Relaxed structures from a DFT study of interstitial H in amorphous In-Ga oxide (In:Ga = 2:1)

They can include metastable forms and reference structures, such as a clean host or a free molecule. Learned potentials proposed many of the starting structures, and made any amorphous part.

A periodic cell (Ga24HIn48O108, charge +1), relaxed in HSE06:
181
Lattice="13.2038 0 0 0 13.2038 0 0 0 13.2038" pbc="T T T"
O 11.929 0.449 0.007
In 2.337 1.508 0.075
In 4.06 5.539 0.067
O 0.118 5.697 0.146
O 8.309 7.474 0.1
In 7.202 9.134 0.179
In 7.567 5.48 0.286
In 5.415 2.455 0.393
O 8.808 0.661 0.5
Ga 4.684 10.902 0.596
O 10.152 5.666 0.654
O 2.897 10.397 0.742
O 5.725 4.42 0.794
In 12.451 10.181 0.841
Ga 12.184 2.034 0.918
In 10.225 7.695 0.859
O 8.362 3.659 1.043
In 10.396 12.618 1.097
O 12.139 8.209 1.226
Ga 1.893 11.899 1.193
O 3.445 2.733 1.325
Ga 2.855 8.638 1.306
O 6.094 0.974 1.682
O 6.671 6.493 2.046
In 0.04 6.568 1.957
O 2.635 0.151 2.088
O 3.765 5.364 2.145
In 10.019 4.248 2.217
O 11.012 10.91 2.222
O 0.552 11.182 2.165
O 7.281 9.362 2.305
O 5.047 11.199 2.389
O 11.713 0.538 2.484
O 11.813 3.041 2.477
O 1.448 8.099 2.466
O 8.807 12.374 2.636
In 7.97 1.031 2.66
Ga 2.753 3.735 2.729
Ga 5.59 5.166 2.739
O 4.099 8.4 2.656
O 9.591 8.21 2.831
In 9.079 10.361 2.948
O 11.714 5.611 2.97
Ga 7.919 7.397 3.045
In 4.721 13.13 2.956
O 1.436 5.212 3.159
O 1.387 2.544 3.347
O 9.372 2.34 3.418
O 8.876 5.68 3.506
In 3.009 6.82 3.567
In 12.382 12.075 3.593
O 6.666 3.992 3.67
In 5.553 9.551 3.699
Ga 1.998 0.892 3.781
Ga 11.018 1.62 3.855
In 13.063 3.987 3.979
O 3.898 3.26 4.184
In 0.824 9.182 4.211
O 6.305 0.605 4.259
O 4.721 5.904 4.427
In 10.678 6.476 4.584
O 7.022 8.021 4.589
O 3.481 0.185 4.657
In 5.792 2.532 4.843
O 12.54 10.447 4.788
O 0.786 13.133 4.788
Ga 8.046 4.593 4.92
O 12.346 7.902 4.954
O 9.662 10.376 4.952
O 6.656 10.915 5.027
O 11.198 13.195 5.011
O 2.354 10.249 5.119
O 12.01 2.507 5.213
O 1.976 7.601 5.21
O 12.256 5.221 5.511
Ga 11.198 9.309 5.538
O 4.771 8.559 5.615
Ga 5.696 6.929 5.659
Ga 6.837 12.643 5.662
O 9.629 5.01 5.831
O 8.444 0.303 5.944
O 7.565 2.995 5.903
In 3.599 4.445 5.864
In 7.944 9.448 5.924
O 9.799 7.918 5.993
In 2.371 12.098 6.132
O 1.611 4.619 6.175
O 7.118 5.775 6.158
In 0.48 6.523 6.204
In 12.687 0.749 6.386
Ga 3.155 9.038 6.379
In 9.993 12.14 6.356
O 4.885 2.888 6.779
In 11.135 3.909 6.822
O 4.683 5.81 7.029
Ga 8.383 1.829 7.143
O 11.214 10.223 7.168
O 8.488 11.029 7.331
O 5.974 13.117 7.26
In 8.871 6.555 7.43
O 3.325 10.636 7.437
O 0.746 12.419 7.548
O 3.152 0.412 7.602
O 0.678 1.982 7.601
O 10.152 2.236 7.554
Ga 4.79 1.265 7.705
Ga 1.114 3.772 7.809
In 6.232 4.492 7.814
O 2.676 7.936 7.824
O 7.708 8.429 7.759
O 11.342 12.947 7.866
O 13.172 7.227 8.036
O 12.682 4.429 8.17
O 10.161 5.105 8.366
H 3.206 13.025 8.396
O 7.488 3.029 8.541
In 9.695 9.575 8.49
In 12.548 11.183 8.537
O 8.331 0.553 8.691
O 2.597 4.329 8.737
In 3.716 6.301 8.821
In 7.25 11.92 8.837
O 7.508 5.778 8.921
O 10.119 7.668 9.146
Ga 1.269 8.056 9.076
O 5.767 10.409 9.071
Ga 3.946 10.644 9.13
In 0.985 0.648 9.185
In 10.37 1.078 9.321
In 11.842 6.032 9.279
Ga 6.787 8.835 9.37
O 4.931 1.724 9.505
O 0.642 9.733 9.53
O 5.082 4.834 9.719
O 5.271 7.649 9.664
In 8.88 4.43 9.875
O 8.269 10.3 9.909
O 11.129 10.343 9.902
O 3.173 12.3 9.854
In 7.145 1.708 10.097
O 2.423 7.097 10.304
O 12.281 1.437 10.388
In 3.567 3.34 10.352
O 0.106 12.277 10.405
O 1.772 2.053 10.51
O 9.213 2.502 10.618
Ga 6.393 6.149 10.558
O 6.565 12.886 10.642
O 12.959 7.167 10.68
O 7.6 7.796 10.74
O 3.297 9.856 10.668
Ga 9.403 7.441 10.896
O 10.168 12.882 10.873
In 4.518 0.105 11.035
O 12.962 4.443 10.979
O 10.283 5.769 10.988
In 12.3 9.06 11.061
In 1.675 11.074 11.2
Ga 0.157 2.689 11.251
In 9.63 10.86 11.408
O 7.548 4.916 11.479
In 4.134 8.171 11.495
Ga 11.908 12.962 11.528
In 1.25 5.944 11.644
O 2.846 4.594 11.914
O 10.364 8.642 11.982
O 4.037 1.859 12.058
O 5.417 6.613 12.143
O 6.916 1.829 12.201
O 0.477 9.853 12.397
In 11.548 4.981 12.493
In 9.002 2.482 12.689
O 11.236 11.297 12.697
O 1.932 12.675 12.727
In 7.152 12.88 12.781
O 5.272 9.432 12.909
O 8.114 10.992 12.911
O 5.083 12.436 12.913
O 0.526 2.45 13.102
O 10.992 3.059 13.072
O 2.894 7.417 13.141

A periodic cell (Ga24HIn48O108, charge +1), relaxed in r2SCAN:
181
Lattice="13.2038 0 0 0 13.2038 0 0 0 13.2038" pbc="T T T"
O 12.041 0.318 0.012
In 2.342 1.508 0.103
In 4.063 5.549 0.055
O 0.112 5.665 0.179
O 8.282 7.465 0.15
In 7.177 9.129 0.155
In 7.581 5.467 0.309
In 5.428 2.488 0.36
O 8.844 0.666 0.491
O 10.105 5.624 0.613
Ga 4.652 10.898 0.559
O 2.865 10.394 0.711
O 5.723 4.444 0.792
In 10.221 7.668 0.848
Ga 12.227 1.974 0.898
In 12.418 10.185 0.952
O 8.324 3.603 1.069
In 10.407 12.593 1.124
O 12.141 8.188 1.212
Ga 1.86 11.883 1.211
Ga 2.855 8.639 1.288
O 3.497 2.694 1.381
O 6.165 0.928 1.558
O 6.623 6.52 2.041
In 0.052 6.592 1.978
O 2.592 0.164 2.074
O 3.744 5.374 2.136
In 10.027 4.232 2.206
O 7.3 9.354 2.304
O 0.615 11.115 2.299
O 5.05 11.205 2.347
O 11.087 10.939 2.418
O 11.776 0.556 2.461
O 11.86 3.05 2.461
O 1.457 8.137 2.463
In 8.006 1.084 2.638
O 4.115 8.407 2.631
O 8.812 12.388 2.639
Ga 2.768 3.771 2.73
Ga 5.57 5.189 2.755
In 4.755 13.169 2.835
O 11.688 5.623 2.95
O 9.615 8.195 2.863
Ga 7.892 7.429 3.012
In 9.099 10.367 2.968
O 1.437 5.287 3.188
O 1.367 2.6 3.287
O 9.403 2.392 3.428
O 8.84 5.688 3.46
O 6.644 3.976 3.641
In 3.01 6.857 3.586
In 5.543 9.573 3.698
In 12.429 12.119 3.673
Ga 2.022 0.979 3.756
Ga 11.068 1.685 3.796
In 13.069 4.072 3.99
O 6.349 0.632 4.179
O 3.856 3.291 4.214
In 0.878 9.328 4.163
O 4.72 5.926 4.422
O 3.583 0.317 4.546
In 10.639 6.565 4.528
O 7.02 8.034 4.589
In 5.754 2.528 4.842
O 0.853 0.029 4.864
Ga 8.03 4.603 4.882
O 12.36 7.989 4.878
O 11.203 0.077 5.001
O 2.522 10.33 5.03
O 9.719 10.413 4.97
O 12.654 10.56 4.98
O 6.687 10.931 4.986
O 12.015 2.604 5.187
O 1.98 7.711 5.221
O 12.214 5.329 5.514
O 4.773 8.584 5.646
Ga 11.26 9.366 5.576
Ga 6.86 12.666 5.6
Ga 5.693 6.947 5.66
O 9.602 5.06 5.799
O 8.469 0.311 5.899
O 7.568 3 5.87
In 3.552 4.425 5.94
In 7.971 9.454 5.918
O 9.81 7.967 6.013
In 2.59 12.207 5.981
O 1.527 4.596 6.12
O 7.106 5.776 6.142
In 0.474 6.602 6.19
In 12.622 0.911 6.369
Ga 3.13 9.038 6.376
In 10.021 12.154 6.355
O 4.901 2.901 6.793
In 11.108 3.967 6.786
O 4.671 5.841 7.018
Ga 8.395 1.833 7.098
O 11.2 10.247 7.231
O 5.966 13.12 7.196
O 8.492 11.045 7.324
O 3.074 0.497 7.406
In 8.872 6.561 7.42
O 10.197 2.205 7.462
O 3.199 10.624 7.49
O 0.696 1.887 7.647
O 0.98 11.988 7.646
Ga 4.705 1.212 7.664
Ga 1.099 3.717 7.782
In 6.232 4.486 7.786
O 2.603 7.94 7.83
O 7.698 8.44 7.768
O 11.461 12.973 7.829
H 1.642 11.277 7.862
O 13.129 7.223 8.048
O 12.67 4.35 8.176
O 10.159 5.09 8.355
O 7.525 3.033 8.511
In 9.667 9.556 8.511
O 8.367 0.547 8.65
O 2.636 4.303 8.617
In 12.461 11.228 8.672
In 3.706 6.332 8.801
In 7.226 11.934 8.799
O 7.499 5.785 8.918
In 1.604 0.496 8.992
O 5.731 10.43 9.037
O 10.108 7.636 9.14
Ga 1.205 8.054 9.134
Ga 3.921 10.682 9.153
In 10.393 1.126 9.29
In 11.867 5.98 9.307
Ga 6.777 8.859 9.38
O 4.911 1.704 9.464
O 5.27 7.671 9.645
O 0.615 9.754 9.606
O 5.081 4.846 9.709
In 8.87 4.42 9.863
O 8.227 10.309 9.913
O 3.108 12.322 9.913
O 11.077 10.317 9.98
In 7.142 1.697 10.056
In 3.585 3.362 10.32
O 2.441 7.1 10.314
O 0.168 12.425 10.334
O 1.821 2.062 10.4
O 12.13 1.63 10.476
O 9.197 2.484 10.598
Ga 6.395 6.156 10.553
O 6.566 12.887 10.627
O 13.014 7.207 10.666
O 3.281 9.889 10.691
O 7.596 7.798 10.757
O 10.281 12.871 10.841
Ga 9.4 7.393 10.882
In 4.524 0.131 11.021
O 13.007 4.491 10.952
O 10.312 5.72 10.976
Ga 0.237 2.72 11.135
In 12.263 9.051 11.16
In 1.634 11.11 11.237
Ga 12.015 0.004 11.431
In 9.579 10.921 11.429
O 7.551 4.916 11.484
In 4.115 8.177 11.471
In 1.269 5.984 11.698
O 2.84 4.58 11.911
O 4.025 1.887 12.049
O 10.353 8.539 11.997
O 5.413 6.629 12.129
O 6.909 1.842 12.168
In 11.565 4.912 12.503
O 0.417 9.937 12.468
In 8.991 2.484 12.671
O 1.884 12.681 12.757
In 7.102 12.92 12.847
O 5.228 9.405 12.91
O 7.998 11.014 12.884
O 10.975 11.097 12.936
O 5.008 12.456 12.905
O 0.534 2.449 13.029
O 10.983 3.003 13.122
O 2.843 7.403 13.125

A periodic cell (Ga24HIn48O108, charge +1), relaxed in HSE06:
181
Lattice="13.2038 0 0 0 13.2038 0 0 0 13.2038" pbc="T T T"
In 2.332 1.506 0.101
In 4.058 5.564 0.065
O 0.12 5.695 0.151
O 8.275 7.488 0.176
In 7.189 9.162 0.188
In 7.535 5.504 0.285
In 5.404 2.489 0.365
O 8.817 0.674 0.485
O 10.178 5.655 0.616
Ga 4.656 10.908 0.565
O 2.873 10.403 0.738
O 5.709 4.441 0.79
In 10.229 7.684 0.83
Ga 12.195 1.967 0.872
In 12.401 10.198 0.946
O 8.343 3.685 1.024
In 10.383 12.594 1.12
O 12.139 8.209 1.229
Ga 1.859 11.894 1.203
Ga 2.862 8.65 1.316
O 3.46 2.72 1.354
O 6.13 0.964 1.598
In 0.047 6.595 1.955
O 2.593 0.171 2.071
O 3.752 5.382 2.144
O 6.635 6.514 2.058
In 10.021 4.258 2.186
O 7.305 9.375 2.321
O 0.587 11.154 2.257
O 11.76 0.554 2.444
O 11.835 3.052 2.435
O 11.077 10.957 2.418
O 5.051 11.211 2.355
O 1.454 8.13 2.481
In 7.984 1.036 2.642
O 8.785 12.358 2.607
Ga 2.765 3.767 2.735
O 4.104 8.418 2.669
Ga 5.569 5.192 2.761
O 9.611 8.205 2.836
In 4.748 13.161 2.858
O 11.712 5.628 2.96
Ga 7.908 7.426 3.018
In 9.119 10.357 2.977
O 1.436 5.266 3.169
O 1.377 2.594 3.325
O 9.383 2.358 3.366
O 8.869 5.691 3.476
In 3.002 6.848 3.585
O 6.65 4.005 3.663
In 5.56 9.572 3.7
In 12.421 12.112 3.661
Ga 2.006 0.956 3.759
Ga 11.045 1.675 3.774
In 13.051 4.055 3.951
O 6.335 0.627 4.204
O 3.891 3.287 4.196
In 0.863 9.273 4.21
O 4.705 5.928 4.434
O 3.552 0.267 4.544
In 10.666 6.543 4.549
O 7.024 8.037 4.591
In 5.789 2.541 4.843
O 0.835 0.014 4.868
Ga 8.039 4.621 4.897
O 12.357 7.963 4.929
O 12.624 10.525 4.93
O 11.198 0.065 4.988
O 9.702 10.404 4.98
O 6.672 10.926 5.013
O 2.471 10.304 5.083
O 11.988 2.592 5.163
O 1.979 7.671 5.228
O 12.243 5.286 5.507
Ga 11.246 9.352 5.586
Ga 6.852 12.662 5.623
Ga 5.692 6.945 5.664
O 4.78 8.581 5.655
O 9.616 5.071 5.814
O 8.465 0.302 5.919
O 7.599 2.997 5.857
In 3.585 4.43 5.905
In 7.963 9.458 5.926
O 9.808 7.956 6.003
In 2.576 12.191 5.997
O 1.581 4.599 6.158
O 7.106 5.78 6.151
In 0.489 6.556 6.198
In 12.613 0.918 6.35
Ga 3.145 9.035 6.398
In 10.021 12.151 6.351
O 4.913 2.899 6.779
In 11.111 3.962 6.79
O 4.673 5.827 7.029
Ga 8.396 1.835 7.104
O 11.201 10.249 7.231
O 5.97 13.125 7.216
O 8.499 11.049 7.329
O 3.083 0.486 7.407
In 8.881 6.566 7.425
O 10.191 2.215 7.478
O 3.223 10.623 7.507
O 0.701 1.878 7.629
Ga 4.706 1.218 7.667
O 0.995 11.967 7.662
Ga 1.114 3.709 7.792
In 6.227 4.496 7.804
O 2.622 7.938 7.842
O 7.707 8.449 7.767
O 11.465 12.973 7.809
H 1.652 11.262 7.886
O 13.161 7.188 8.047
O 12.676 4.342 8.162
O 10.167 5.091 8.357
O 7.507 3.031 8.505
In 9.674 9.563 8.51
O 8.364 0.555 8.662
O 2.609 4.32 8.681
In 12.459 11.232 8.672
In 3.708 6.327 8.811
In 7.238 11.937 8.806
O 7.511 5.778 8.909
In 1.616 0.496 8.978
O 10.114 7.642 9.115
Ga 1.216 8.048 9.131
O 5.747 10.436 9.064
Ga 3.937 10.686 9.171
In 10.381 1.125 9.287
In 11.88 5.967 9.293
Ga 6.787 8.859 9.381
O 4.901 1.718 9.467
O 0.614 9.746 9.598
O 5.083 4.853 9.709
O 5.276 7.675 9.662
In 8.875 4.424 9.86
O 8.249 10.318 9.906
O 3.12 12.327 9.924
O 11.09 10.307 9.978
In 7.134 1.709 10.055
In 3.579 3.368 10.329
O 2.45 7.107 10.323
O 0.174 12.43 10.322
O 1.815 2.057 10.384
O 12.119 1.633 10.459
Ga 6.398 6.168 10.548
O 9.173 2.491 10.603
O 13.018 7.196 10.649
O 6.557 12.909 10.615
O 7.618 7.791 10.736
O 3.285 9.896 10.706
O 10.299 12.853 10.81
Ga 9.419 7.387 10.854
In 4.523 0.144 11.025
O 13.015 4.48 10.953
O 10.325 5.714 10.958
Ga 0.234 2.708 11.122
In 12.274 9.036 11.143
In 1.63 11.113 11.227
Ga 12.018 0.015 11.408
In 9.589 10.923 11.418
O 7.56 4.943 11.473
In 4.125 8.187 11.488
In 1.272 5.966 11.669
O 2.855 4.597 11.914
O 10.376 8.511 11.979
O 4.012 1.885 12.054
O 5.414 6.626 12.133
O 6.89 1.848 12.171
O 0.376 9.98 12.446
In 11.576 4.915 12.489
In 8.972 2.499 12.676
O 7.98 11.024 12.841
O 1.896 12.683 12.75
In 7.103 12.926 12.813
O 5.244 9.414 12.929
O 5.029 12.456 12.898
O 0.518 2.415 13.012
O 10.906 11.067 12.976
O 10.972 3.009 13.089
O 2.877 7.427 13.147
O 11.997 0.312 13.192

A periodic cell (Ga24HIn48O108, charge +1), relaxed in r2SCAN:
181
Lattice="13.2038 0 0 0 13.2038 0 0 0 13.2038" pbc="T T T"
O 12.021 0.307 0.025
In 2.325 1.507 0.12
In 4.057 5.545 0.063
O 0.082 5.695 0.151
O 8.286 7.455 0.189
In 7.168 9.107 0.185
In 7.599 5.439 0.333
In 5.416 2.469 0.38
O 8.817 0.644 0.495
O 10.066 5.589 0.596
Ga 4.645 10.896 0.564
O 2.863 10.386 0.726
O 5.72 4.432 0.787
Ga 12.211 1.945 0.938
In 10.231 7.629 0.874
In 12.406 10.169 0.931
O 8.304 3.554 1.094
In 10.387 12.578 1.118
Ga 1.861 11.878 1.228
O 12.129 8.183 1.263
Ga 2.854 8.632 1.305
O 3.483 2.709 1.373
O 6.143 0.908 1.578
O 6.608 6.508 2.044
In 0.046 6.562 1.98
O 2.614 0.157 2.067
O 3.741 5.368 2.145
In 10.034 4.19 2.204
O 7.293 9.345 2.323
O 0.595 11.1 2.275
O 5.063 11.191 2.349
O 11.066 10.927 2.389
O 11.723 0.548 2.471
O 11.867 3.029 2.501
O 1.455 8.107 2.466
In 8.001 1.081 2.636
O 8.785 12.371 2.641
Ga 2.757 3.758 2.734
O 4.106 8.402 2.656
Ga 5.562 5.174 2.76
O 11.659 5.611 2.917
O 9.605 8.176 2.882
In 4.743 13.141 2.882
Ga 7.883 7.407 3.016
In 9.098 10.354 2.964
O 1.423 5.259 3.182
O 1.381 2.572 3.293
O 9.403 2.371 3.458
O 8.824 5.666 3.452
O 6.631 3.961 3.646
In 2.994 6.837 3.588
In 5.537 9.569 3.714
In 12.418 12.11 3.654
Ga 2.038 0.947 3.765
Ga 11.066 1.653 3.864
In 13.077 4.013 4.009
O 6.343 0.624 4.197
O 3.855 3.287 4.214
In 0.85 9.294 4.151
O 4.71 5.921 4.438
In 10.63 6.539 4.509
O 3.559 0.258 4.587
O 7.009 8.02 4.593
O 0.822 13.197 4.77
In 5.739 2.518 4.853
Ga 8.026 4.582 4.878
O 12.345 7.957 4.872
O 12.622 10.531 4.942
O 11.213 0.04 5.029
O 2.453 10.305 5.04
O 9.706 10.403 4.97
O 6.658 10.913 5.045
O 12.043 2.541 5.243
O 1.973 7.677 5.232
O 12.207 5.295 5.478
Ga 11.256 9.349 5.569
Ga 6.836 12.666 5.615
Ga 5.688 6.945 5.67
O 4.782 8.594 5.684
O 9.603 5.036 5.79
O 8.444 0.306 5.934
O 7.546 2.997 5.882
In 3.56 4.441 5.926
In 7.996 9.427 5.898
O 9.8 7.951 6.011
O 1.545 4.628 6.127
O 7.1 5.764 6.143
In 2.419 12.161 6.094
In 0.44 6.58 6.187
Ga 3.095 9.026 6.346
In 12.701 0.763 6.437
In 10.002 12.152 6.36
O 4.886 2.908 6.805
In 11.124 3.937 6.785
O 4.667 5.855 7.036
Ga 8.376 1.848 7.114
O 11.215 10.231 7.217
O 5.955 13.107 7.227
O 8.487 11.017 7.343
O 3.052 0.522 7.421
In 8.859 6.53 7.396
O 3.313 10.641 7.405
O 10.142 2.255 7.521
O 0.726 12.371 7.468
Ga 4.681 1.21 7.671
O 0.638 1.997 7.671
O 7.687 8.412 7.749
Ga 1.093 3.776 7.794
In 6.213 4.491 7.797
H 5.462 10.233 7.806
O 2.623 7.989 7.86
O 11.304 12.962 7.886
O 13.104 7.306 8.011
O 12.678 4.482 8.133
O 10.144 5.098 8.343
O 7.492 3.043 8.533
In 9.687 9.562 8.502
In 12.523 11.262 8.597
O 8.33 0.574 8.675
O 2.609 4.36 8.669
In 3.702 6.355 8.816
O 5.627 10.409 8.753
In 7.256 11.972 8.788
In 1.533 0.536 8.948
O 7.485 5.79 8.931
Ga 1.19 8.076 9.123
Ga 3.693 10.732 9.141
O 10.104 7.649 9.156
In 10.362 1.12 9.311
In 11.838 6.039 9.276
Ga 6.87 8.751 9.404
O 4.889 1.715 9.477
O 0.629 9.792 9.591
O 5.067 4.865 9.728
O 5.291 7.73 9.665
In 8.867 4.408 9.852
O 8.112 10.259 9.903
O 3.028 12.355 9.912
O 11.054 10.357 9.951
In 7.099 1.699 10.069
In 3.553 3.365 10.333
O 2.442 7.138 10.326
O 1.802 2.045 10.423
O 0.106 12.408 10.354
O 12.087 1.615 10.515
O 9.17 2.484 10.613
Ga 6.394 6.109 10.589
O 13.018 7.232 10.626
O 6.499 12.836 10.589
O 3.302 9.947 10.73
O 7.627 7.731 10.802
Ga 9.43 7.366 10.907
O 10.186 12.882 10.894
In 4.474 0.138 11.023
O 13 4.466 10.957
O 10.325 5.702 10.968
In 12.247 9.081 11.121
Ga 0.216 2.69 11.158
In 1.582 11.139 11.263
In 9.555 10.9 11.423
Ga 11.951 13.171 11.447
O 7.554 4.876 11.505
In 4.106 8.188 11.483
In 1.249 5.98 11.673
O 2.824 4.591 11.918
O 10.363 8.536 12.007
O 4.006 1.889 12.062
O 5.402 6.628 12.129
O 6.882 1.794 12.171
In 11.557 4.877 12.5
O 0.415 9.893 12.46
In 8.975 2.459 12.677
O 1.873 12.677 12.772
In 7.08 12.895 12.85
O 5.232 9.408 12.907
O 7.988 10.99 12.874
O 10.995 11.106 12.893
O 4.992 12.446 12.893
O 0.51 2.44 13.058
O 2.855 7.407 13.136
O 10.956 2.991 13.182

A periodic cell (Ga24HIn48O108, charge +1), relaxed in HSE06:
181
Lattice="13.2038 0 0 0 13.2038 0 0 0 13.2038" pbc="T T T"
O 11.977 0.294 0.003
In 2.318 1.5 0.127
In 4.057 5.562 0.07
O 0.09 5.722 0.128
O 8.28 7.475 0.207
In 7.176 9.134 0.212
In 7.569 5.469 0.311
In 5.394 2.472 0.385
O 8.79 0.649 0.491
O 10.128 5.616 0.599
Ga 4.649 10.907 0.571
O 5.71 4.432 0.784
O 2.872 10.394 0.751
Ga 12.18 1.935 0.909
In 10.236 7.644 0.855
In 12.382 10.177 0.933
O 8.328 3.626 1.052
In 10.363 12.577 1.121
Ga 1.856 11.883 1.22
O 12.127 8.196 1.28
Ga 2.862 8.643 1.331
O 3.454 2.726 1.357
O 6.11 0.945 1.618
In 0.045 6.564 1.96
O 2.607 0.162 2.064
O 6.626 6.502 2.057
In 10.029 4.213 2.188
O 3.75 5.374 2.151
O 0.568 11.13 2.238
O 7.298 9.364 2.335
O 11.058 10.942 2.401
O 5.062 11.199 2.358
O 11.713 0.542 2.457
O 11.841 3.027 2.47
O 1.453 8.1 2.482
In 7.979 1.033 2.639
O 8.759 12.341 2.612
Ga 2.757 3.755 2.742
O 4.098 8.413 2.691
Ga 5.564 5.179 2.762
O 11.687 5.607 2.933
O 9.602 8.185 2.856
In 4.733 13.137 2.902
Ga 7.9 7.405 3.022
In 9.117 10.342 2.975
O 1.424 5.242 3.168
O 1.39 2.57 3.33
O 9.386 2.334 3.401
O 8.854 5.669 3.466
In 2.99 6.83 3.587
In 12.413 12.101 3.647
O 6.638 3.991 3.665
In 5.554 9.569 3.714
Ga 2.019 0.926 3.766
Ga 11.046 1.639 3.844
In 13.056 3.999 3.97
O 6.325 0.62 4.222
O 3.887 3.287 4.202
In 0.837 9.246 4.192
O 4.701 5.925 4.444
In 10.657 6.518 4.529
O 3.527 0.214 4.582
O 7.016 8.024 4.594
O 0.804 13.182 4.772
In 5.773 2.533 4.852
Ga 8.036 4.601 4.892
O 12.341 7.933 4.919
O 12.595 10.495 4.897
O 11.21 0.027 5.021
O 9.69 10.395 4.983
O 2.402 10.282 5.093
O 6.649 10.909 5.067
O 12.017 2.53 5.218
O 1.975 7.646 5.235
O 12.237 5.257 5.477
Ga 11.243 9.336 5.58
Ga 6.83 12.662 5.635
Ga 5.688 6.943 5.671
O 4.786 8.589 5.686
O 9.619 5.045 5.801
O 7.575 2.995 5.868
In 3.589 4.442 5.903
In 7.99 9.43 5.907
O 8.439 0.298 5.953
O 9.797 7.942 6.002
In 2.414 12.147 6.109
O 1.596 4.64 6.168
O 7.102 5.77 6.152
In 0.457 6.545 6.191
In 12.7 0.763 6.423
Ga 3.108 9.021 6.365
In 10.001 12.152 6.358
O 4.9 2.905 6.793
In 11.127 3.93 6.786
O 4.669 5.842 7.045
Ga 8.376 1.852 7.12
O 11.217 10.233 7.22
O 5.962 13.113 7.245
O 3.069 0.504 7.426
In 8.869 6.536 7.4
O 3.337 10.64 7.418
O 8.495 11.021 7.352
O 10.135 2.267 7.537
O 0.725 12.373 7.473
O 0.659 1.991 7.64
Ga 4.687 1.217 7.677
Ga 1.104 3.772 7.803
In 6.209 4.502 7.813
O 7.7 8.421 7.751
H 5.46 10.255 7.831
O 2.637 7.985 7.87
O 11.304 12.968 7.87
O 13.136 7.264 8.01
O 12.675 4.457 8.135
O 10.147 5.102 8.343
O 7.474 3.041 8.528
In 9.694 9.57 8.504
In 12.52 11.269 8.598
O 8.327 0.583 8.687
O 2.585 4.375 8.725
In 3.703 6.351 8.823
O 5.636 10.422 8.773
In 7.268 11.979 8.793
In 1.547 0.54 8.929
O 7.496 5.784 8.923
O 10.115 7.655 9.134
Ga 1.198 8.069 9.122
Ga 3.702 10.739 9.156
In 10.352 1.12 9.305
In 11.848 6.027 9.261
Ga 6.884 8.754 9.405
O 4.882 1.729 9.483
O 0.619 9.783 9.58
O 5.067 4.876 9.726
O 5.302 7.74 9.68
In 8.87 4.411 9.848
O 8.126 10.267 9.896
O 3.039 12.359 9.925
O 11.061 10.35 9.955
In 7.093 1.712 10.069
In 3.546 3.373 10.342
O 2.451 7.14 10.334
O 0.11 12.411 10.345
O 1.797 2.044 10.399
O 12.081 1.619 10.493
O 9.147 2.49 10.618
Ga 6.397 6.125 10.583
O 13.023 7.221 10.609
O 6.493 12.858 10.578
O 3.287 9.944 10.735
O 7.652 7.725 10.782
O 10.338 5.692 10.95
Ga 9.45 7.357 10.88
O 10.203 12.868 10.869
In 4.475 0.152 11.026
O 13.012 4.455 10.965
Ga 0.216 2.679 11.146
In 12.255 9.064 11.104
In 1.573 11.145 11.257
In 9.559 10.905 11.414
Ga 11.955 13.189 11.423
O 7.562 4.904 11.493
In 4.114 8.199 11.496
In 1.253 5.961 11.646
O 2.841 4.608 11.923
O 10.39 8.501 11.991
O 3.991 1.885 12.068
O 5.4 6.629 12.127
O 6.864 1.8 12.173
O 0.365 9.941 12.441
In 11.566 4.882 12.49
In 8.962 2.47 12.682
O 7.959 10.996 12.823
O 1.883 12.676 12.767
In 7.081 12.901 12.813
O 5.245 9.419 12.923
O 5.01 12.447 12.886
O 0.499 2.397 13.041
O 10.903 11.062 12.952
O 10.953 2.992 13.139
O 2.888 7.431 13.157
